Relaxed crystal structures

CaBiBr2 (P-3m1), relaxed in r2SCAN+rVV10:
{"group": "P-3m1", "cell": {"a": 4.266, "c": 17.489}, "sites": [["Bi", "2d", "1/3", "2/3", 0.0491], ["Br", "2c", 0, 0, 0.2356], ["Ca", "2d", "1/3", "2/3", 0.3236], ["Br", "2d", "2/3", "1/3", 0.4113]]}

CaBiBr2 (P-3m1), relaxed in r2SCAN+rVV10:
{"group": "P-3m1", "cell": {"a": 4.298, "c": 34.006}, "sites": [["Bi", "2d", "1/3", "2/3", 0.0405], ["Bi", "2c", 0, 0, 0.0906], ["Br", "2d", "2/3", "1/3", 0.1853], ["Ca", "2c", 0, 0, 0.23], ["Br", "2d", "1/3", "2/3", 0.2747], ["Br", "2c", 0, 0, 0.3654], ["Ca", "2d", "1/3", "2/3", 0.4101], ["Br", "2d", "2/3", "1/3", 0.4547]]}
